Relaxed structures from a DFT study of the gas-phase oxidative addition Ru(C2H5)Cp(CO) + H2 → RuH2(C2H5)Cp(CO)

They can include metastable forms and fragments. Learned potentials proposed many of the starting structures.

A free molecule (8 C, 12 H, 1 O and 1 Ru atoms, singlet), relaxed in ωB97X-D3(BJ):
22
pbc="F F F"
Ru -0.082 -0.14 -0.713
C 1.579 0.978 0.051
H 1.212 2 0.241
H 2.364 1.076 -0.714
C 2.193 0.422 1.337
H 2.957 1.112 1.741
H 2.68 -0.552 1.171
H 1.44 0.273 2.128
C -2.03 0.787 -0.026
H -2.318 1.811 -0.261
C -2.31 -0.368 -0.817
H -2.867 -0.382 -1.754
C -1.756 -1.505 -0.147
H -1.822 -2.541 -0.476
C -1.134 -1.042 1.056
H -0.624 -1.66 1.793
C -1.306 0.371 1.128
H -0.934 1.023 1.917
C 0.547 -0.705 -2.35
O 0.95 -1.053 -3.367
H 0.131 1.184 -1.538
H 1.13 -1.09 -0.398

An intermediate (8 C, 12 H, 1 O and 1 Ru atoms, singlet), relaxed in ωB97X-D3(BJ):
22
pbc="F F F"
Ru -0.403 0.372 0.581
C -0.046 1.214 -1.351
H -0.235 2.3 -1.36
H -0.794 0.774 -2.032
C 1.36 0.956 -1.894
H 1.597 -0.119 -1.945
H 1.479 1.363 -2.915
H 2.135 1.425 -1.265
C -1.264 -1.401 1.68
H -2.012 -1.318 2.467
C -1.532 -1.558 0.275
H -2.516 -1.628 -0.187
C -0.286 -1.651 -0.396
H -0.149 -1.759 -1.471
C 0.76 -1.514 0.567
H 1.829 -1.57 0.367
C 0.141 -1.386 1.862
H 0.664 -1.291 2.813
C 0.829 1.624 1.164
O 1.616 2.382 1.519
H -1.527 1.375 1.243
H -1.644 1.412 0.276
